Relaxed structures from a DFT study of these cases:
- the etch reaction 1/2 In2O3(s) + 3 CF3COOH(g) → In(CF3COO)3(g) + 1.5 H2O(g) of bulk In2O3 (Ia-3)
- a top In atom (originally bonded to 5 O) carrying 3 CF3COO (the surface has 3 H on its O atoms) on bare bixbyite In2O3(111)
- a top In atom (originally bonded to 5 O) carrying 2 CF3COO (the surface has 2 H on its O atoms) on bare bixbyite In2O3(111)
- the reaction In* + 3 CF3COOH(g) → In vacancy holding 3 H + In(CF3COO)3(g) at a top In atom (originally bonded to 5 O) on bare bixbyite In2O3(111)
- the reaction In(CF3COO)2* + CF3COOH(g) → In(CF3COO)3* + H* (on O) at a top In atom (originally bonded to 5 O) on bare bixbyite In2O3(111)
- the reaction In(CF3COO)3* + 3 H* (on O) → In vacancy holding 3 H + In(CF3COO)3(g) at a top In atom (originally bonded to 5 O) on bare bixbyite In2O3(111)

They can include metastable forms and reference structures, such as a clean host or a free molecule. Learned potentials proposed many of the starting structures, and made any amorphous part.

A slab (6 C, 9 F, 3 H, 48 In and 78 O atoms), relaxed in r2SCAN+rVV10 with the first 40 atoms held:
144
Lattice="14.3236 0 0 -7.1618 12.4046 0 0 0 27.5" pbc="T T F"
O -0.072 6.263 6
O 1.769 9.211 6
O -1.705 9.331 6
O 3.417 6.011 6.369
O -3.668 6.436 6.37
O 0.243 12.359 6.369
O 10.505 0.03 6.508
O 8.788 2.981 6.468
O 1.933 3.287 6.508
O 5.347 3.3 6.468
O 7.343 6.12 6.468
O 9.039 9.083 6.508
In -0.003 8.268 6.784
In 6.966 1.944 6.857
In 9.152 5.06 6.857
In 5.36 5.396 6.857
In -1.804 5.543 6.966
In 3.259 8.071 6.965
In -1.463 11.191 6.966
In 10.611 2.016 7.104
In 3.6 2.203 7.105
In 1.517 5.307 7.093
In 7.267 8.181 7.105
In -3.327 8.433 7.094
In 1.802 11.065 7.093
In 0.326 2.225 7.333
In -5.4 11.005 7.333
In 5.066 11.575 7.333
O 1.904 0.682 7.372
O 12.775 1.308 7.37
O 6.798 10.41 7.373
O 5.116 0.781 7.595
O 11.085 4.04 7.595
O 5.277 7.579 7.595
O -0.346 4.232 7.854
O 3.665 9.989 7.854
O -3.326 10.585 7.854
O 1.596 7.308 8.069
O -1.633 7.364 8.07
O 0.03 10.133 8.069
O 7.274 2.167 8.938
O 8.799 5.148 8.948
O 5.457 5.057 8.953
O 10.513 1.805 9.228
O 3.458 2.375 9.235
O 7.492 8.213 9.229
O 1.953 4.856 9.368
O -3.921 8.299 9.375
O 1.975 11.642 9.381
O 0.308 1.979 9.475
O -5.605 11.166 9.473
O 5.281 11.678 9.468
In 5.376 1.294 9.75
In 10.503 3.984 9.744
In 2.044 0.851 9.845
In 12.568 1.369 9.764
In 5.601 7.12 9.756
In 6.846 10.214 9.786
In 0.033 4.136 9.969
In 7.159 4.125 9.967
In -3.604 10.337 9.972
In 3.563 10.329 9.976
In 1.755 6.895 10.118
In -2.043 7.429 10.12
In 0.291 10.455 10.131
In 8.713 1.139 10.223
In 8.968 6.96 10.172
In 3.84 4.251 10.25
O -1.936 3.412 10.518
O -0.308 6.255 10.507
O 1.874 8.991 10.479
O -1.614 9.539 10.484
O 5.199 9.053 10.591
O -3.267 12.392 10.581
O 10.855 5.875 10.697
O 3.809 6.489 10.694
O 6.826 0.05 10.76
O 5.571 3.071 10.924
O 8.886 3.22 11.004
O 7.112 6.084 10.973
O 12.724 0.985 11.827
O 7.183 10.54 11.852
O 1.615 0.927 11.97
H 6.374 2.585 12.095
O 0.271 3.931 12.114
O -3.928 10.179 12.126
O 3.476 10.693 12.102
O 3.159 4.283 12.26
O 9.217 7.483 12.304
O 9.039 0.737 12.379
O 0.33 10.22 12.543
O 1.531 6.956 12.56
O -1.926 7.582 12.568
In 2.068 9.082 12.622
In -1.801 9.651 12.617
In -1.62 3.022 12.702
In -0.307 6.021 12.651
In 10.719 6.077 12.83
In 3.693 6.229 12.827
In 5.327 9.579 12.835
In -3.732 12.359 12.773
In 7.092 0.008 12.934
In 8.608 9.393 12.892
In 7.091 12.381 12.946
In 11.035 0.197 12.982
O 6.786 2.298 12.993
In 1.866 2.857 13.055
In 8.988 2.876 13.141
In 7.312 6.281 13.091
O -1.942 4.993 13.433
O 8.983 5.002 13.411
O 5.493 5.296 13.401
O 3.8 8.232 13.419
O -1.929 11.55 13.42
O 10.962 2.25 13.539
O 6.917 8.317 13.548
O 3.626 1.859 13.667
O 5.427 11.465 13.888
O -0.031 1.918 14.004
O -5.512 11.345 14.033
In 5.166 3.248 14.108
O 1.61 4.123 14.86
O 7.566 0.118 15.022
H -0.149 1.993 14.958
H -5.522 11.394 14.995
O 8.522 2.898 15.299
O 5.822 1.47 15.535
O 6.647 4.134 15.533
O 3.766 4.258 15.543
C 2.554 4.527 15.585
C 7.85 3.874 15.711
C 6.826 0.799 15.793
F 1.877 6.745 15.929
F 8.268 6.18 16.126
F 9.912 4.819 16.502
C 8.587 4.937 16.569
C 2.118 5.599 16.618
F 0.986 5.253 17.235
C 7.224 0.724 17.29
F 8.464 0.27 17.474
F 3.044 5.851 17.528
F 8.218 4.859 17.849
F 7.13 1.927 17.869
F -0.784 12.296 17.927

A slab (6 C, 9 F, 3 H, 48 In and 78 O atoms), relaxed in r2SCAN+rVV10 with the first 40 atoms held:
144
Lattice="14.3236 0 0 -7.1618 12.4046 0 0 0 27.5" pbc="T T F"
O -0.072 6.263 6
O 1.769 9.211 6
O -1.705 9.331 6
O 3.417 6.011 6.369
O -3.668 6.436 6.37
O 0.243 12.359 6.369
O 10.505 0.03 6.508
O 8.788 2.981 6.468
O 1.933 3.287 6.508
O 5.347 3.3 6.468
O 7.343 6.12 6.468
O 9.039 9.083 6.508
In -0.003 8.268 6.784
In 6.966 1.944 6.857
In 9.152 5.06 6.857
In 5.36 5.396 6.857
In -1.804 5.543 6.966
In 3.259 8.071 6.965
In -1.463 11.191 6.966
In 10.611 2.016 7.104
In 3.6 2.203 7.105
In 1.517 5.307 7.093
In 7.267 8.181 7.105
In -3.327 8.433 7.094
In 1.802 11.065 7.093
In 0.326 2.225 7.333
In -5.4 11.005 7.333
In 5.066 11.575 7.333
O 1.904 0.682 7.372
O 12.775 1.308 7.37
O 6.798 10.41 7.373
O 5.116 0.781 7.595
O 11.085 4.04 7.595
O 5.277 7.579 7.595
O -0.346 4.232 7.854
O 3.665 9.989 7.854
O -3.326 10.585 7.854
O 1.596 7.308 8.069
O -1.633 7.364 8.07
O 0.03 10.133 8.069
O 7.274 2.166 8.938
O 8.799 5.147 8.948
O 5.457 5.057 8.953
O 10.514 1.804 9.228
O 3.457 2.375 9.235
O 7.492 8.214 9.228
O 1.951 4.856 9.368
O -3.921 8.299 9.374
O 1.975 11.641 9.381
O 0.309 1.979 9.476
O -5.605 11.166 9.474
O 5.281 11.678 9.469
In 5.376 1.294 9.75
In 10.504 3.984 9.744
In 2.044 0.851 9.846
In 12.568 1.369 9.767
In 5.601 7.12 9.755
In 6.846 10.214 9.787
In 0.032 4.135 9.971
In 7.159 4.125 9.967
In -3.604 10.337 9.972
In 3.563 10.328 9.976
In 1.753 6.895 10.118
In -2.044 7.429 10.12
In 0.291 10.456 10.131
In 8.713 1.138 10.222
In 3.839 4.251 10.248
In 8.968 6.96 10.171
O -1.936 3.411 10.521
O -0.308 6.255 10.508
O 1.872 8.991 10.479
O -1.614 9.54 10.484
O 5.199 9.052 10.591
O -3.266 12.393 10.58
O 10.855 5.875 10.695
O 3.807 6.491 10.693
O 6.827 0.05 10.761
O 5.571 3.071 10.924
O 8.887 3.216 11
O 7.111 6.085 10.971
O 12.727 0.986 11.83
O 7.183 10.54 11.853
O 1.616 0.924 11.973
H 6.374 2.586 12.096
O 0.27 3.931 12.118
O -3.927 10.181 12.126
O 3.477 10.692 12.101
O 3.153 4.286 12.254
O 9.216 7.484 12.302
O 9.039 0.734 12.38
O 0.33 10.22 12.546
O 1.529 6.957 12.563
O -1.927 7.582 12.566
In 2.067 9.082 12.623
In -1.801 9.651 12.616
In -1.62 3.023 12.709
In -0.309 6.022 12.652
In 10.718 6.078 12.828
In 3.69 6.229 12.825
In 5.326 9.578 12.834
In -3.729 12.362 12.771
In 7.092 0.008 12.937
In 8.608 9.394 12.894
In 11.038 0.196 12.98
O 6.789 2.3 12.993
In 7.093 12.379 12.952
In 1.867 2.858 13.056
In 8.991 2.873 13.136
In 7.309 6.282 13.09
O -1.943 4.994 13.434
O 8.979 4.999 13.394
O 5.49 5.295 13.396
O 3.798 8.231 13.421
O -1.928 11.55 13.42
O 10.962 2.248 13.541
O 6.916 8.317 13.546
O 3.629 1.863 13.661
O 5.428 11.463 13.89
O -0.029 1.918 14.008
O -5.513 11.335 14.04
In 5.172 3.253 14.11
O 1.617 4.122 14.867
O 7.552 0.137 15.028
H -0.142 1.992 14.962
H -5.519 11.375 15.004
O 8.526 2.907 15.296
O 5.807 1.491 15.528
O 3.774 4.249 15.547
O 6.669 4.167 15.525
C 2.562 4.514 15.597
C 7.876 3.909 15.68
C 6.82 0.834 15.791
F 8.299 6.234 16.024
F 1.756 6.683 16.01
F 9.974 4.89 16.323
C 8.653 5 16.468
C 2.122 5.551 16.664
C 7.234 0.79 17.285
F 1.061 5.118 17.351
F 8.506 0.435 17.457
F 3.087 5.859 17.514
F 8.364 4.945 17.77
F 7.049 1.981 17.866
F -0.701 12.297 17.927

A slab (6 C, 9 F, 3 H, 48 In and 78 O atoms), relaxed in r2SCAN+rVV10 with the first 40 atoms held:
144
Lattice="14.3236 0 0 -7.1618 12.4046 0 0 0 27.5" pbc="T T F"
O -0.072 6.263 6
O 1.769 9.211 6
O -1.705 9.331 6
O 3.417 6.011 6.369
O -3.668 6.436 6.37
O 0.243 12.359 6.369
O 10.505 0.03 6.508
O 8.788 2.981 6.468
O 1.933 3.287 6.508
O 5.347 3.3 6.468
O 7.343 6.12 6.468
O 9.039 9.083 6.508
In -0.003 8.268 6.784
In 6.966 1.944 6.857
In 9.152 5.06 6.857
In 5.36 5.396 6.857
In -1.804 5.543 6.966
In 3.259 8.071 6.965
In -1.463 11.191 6.966
In 10.611 2.016 7.104
In 3.6 2.203 7.105
In 1.517 5.307 7.093
In 7.267 8.181 7.105
In -3.327 8.433 7.094
In 1.802 11.065 7.093
In 0.326 2.225 7.333
In -5.4 11.005 7.333
In 5.066 11.575 7.333
O 1.904 0.682 7.372
O 12.775 1.308 7.37
O 6.798 10.41 7.373
O 5.116 0.781 7.595
O 11.085 4.04 7.595
O 5.277 7.579 7.595
O -0.346 4.232 7.854
O 3.665 9.989 7.854
O -3.326 10.585 7.854
O 1.596 7.308 8.069
O -1.633 7.364 8.07
O 0.03 10.133 8.069
O 7.247 2.18 8.943
O 8.812 5.175 8.946
O 5.447 5.027 8.969
O 10.521 1.807 9.235
O 3.501 2.386 9.244
O 7.485 8.209 9.229
O -3.925 8.289 9.349
O 1.933 4.858 9.373
O 1.969 11.649 9.376
O 0.312 1.99 9.473
O -5.611 11.177 9.475
O 5.272 11.683 9.468
In 5.369 1.242 9.729
In 10.513 3.995 9.748
In 12.577 1.36 9.799
In 5.595 7.118 9.762
In 6.838 10.212 9.796
In 2.044 0.866 9.856
In 7.194 4.143 9.942
In 0.014 4.142 9.972
In -3.607 10.322 9.958
In 3.558 10.332 9.974
In 1.737 6.908 10.12
In -2.052 7.438 10.119
In 0.293 10.464 10.134
In 8.714 1.145 10.227
In 3.803 4.269 10.236
In 8.964 6.986 10.199
O -1.935 3.412 10.531
O -0.317 6.263 10.499
O 1.863 8.995 10.485
O -1.596 9.538 10.464
O 5.17 9.036 10.57
O -3.287 12.381 10.587
O 6.819 0.059 10.747
O 10.845 5.889 10.712
O 3.794 6.462 10.702
O 5.591 3.05 10.94
O 8.883 3.228 10.98
O 7.099 6.075 10.977
H 6.053 2.766 11.83
O 7.128 10.537 11.838
O 12.791 0.995 11.867
O 1.675 1.059 11.972
O 0.269 3.98 12.128
O -3.885 10.069 12.064
O 3.472 10.705 12.089
O 3.241 4.206 12.284
O 9.184 7.516 12.336
O 9.017 0.732 12.379
In -0.337 6.053 12.645
O 1.529 6.947 12.561
O -1.923 7.595 12.563
In 2.057 9.106 12.627
In -1.786 9.674 12.601
O 0.323 10.256 12.555
In -1.621 3.033 12.724
In 10.7 6.103 12.846
In 3.67 6.223 12.833
In 5.318 9.598 12.837
In -3.874 12.195 12.775
In 7.029 0.108 12.936
In 11.045 0.212 12.971
O 6.787 2.337 13.02
In 8.595 9.471 12.978
In 7.146 12.353 13.048
In 1.84 2.901 13.068
In 8.94 2.877 13.128
In 7.328 6.341 13.098
O -1.958 5.007 13.438
O 8.964 5.01 13.398
O 3.781 8.236 13.408
O -1.972 11.598 13.384
O 10.934 2.268 13.492
O 5.494 5.366 13.456
O 6.889 8.342 13.562
O 3.653 1.814 13.862
O -5.491 11.375 13.908
O 5.396 11.48 13.904
O 0.003 1.975 14.037
In 5.421 3.376 14.225
H 3.665 1.503 14.78
O 1.811 4.132 14.912
H -0.103 2.03 14.994
O 7.451 0.198 15.07
O 8.634 2.933 15.349
O 6.887 4.334 15.585
O 5.798 1.637 15.66
C 8.079 3.985 15.732
O 3.936 4.062 15.695
C 2.728 4.353 15.743
C 6.78 0.896 15.869
F 8.632 6.275 16.13
F 10.25 4.843 16.267
C 8.948 5.014 16.502
F 1.747 6.317 16.613
C 2.247 5.128 16.999
C 7.197 0.782 17.359
F 8.366 0.165 17.517
F 1.267 4.446 17.606
F 8.738 4.912 17.817
F 7.279 1.995 17.919
F 3.22 5.343 17.869
F 6.259 0.082 18.022

A molecule (6 C, 9 F, 1 In and 6 O atoms), relaxed in r2SCAN+rVV10:
22
pbc="F F F"
In -0.011 -0.013 -0.01
O -1.48 1.169 1.133
C -1.538 0.236 1.976
C -2.443 0.428 3.207
F -2.672 -0.725 3.826
F -1.832 1.26 4.06
F -3.609 0.964 2.85
O -0.863 -0.819 1.864
O 1.928 0.768 0.688
C 1.945 1.545 -0.303
C 3.144 2.503 -0.442
F 4.286 1.82 -0.351
F 3.101 3.399 0.55
F 3.121 3.148 -1.602
O 1.021 1.574 -1.155
O -1.302 -0.892 -1.579
C -0.453 -1.807 -1.722
C -0.693 -2.921 -2.759
F 0.325 -2.954 -3.623
F -1.82 -2.727 -3.433
F -0.762 -4.1 -2.134
O 0.606 -1.859 -1.042
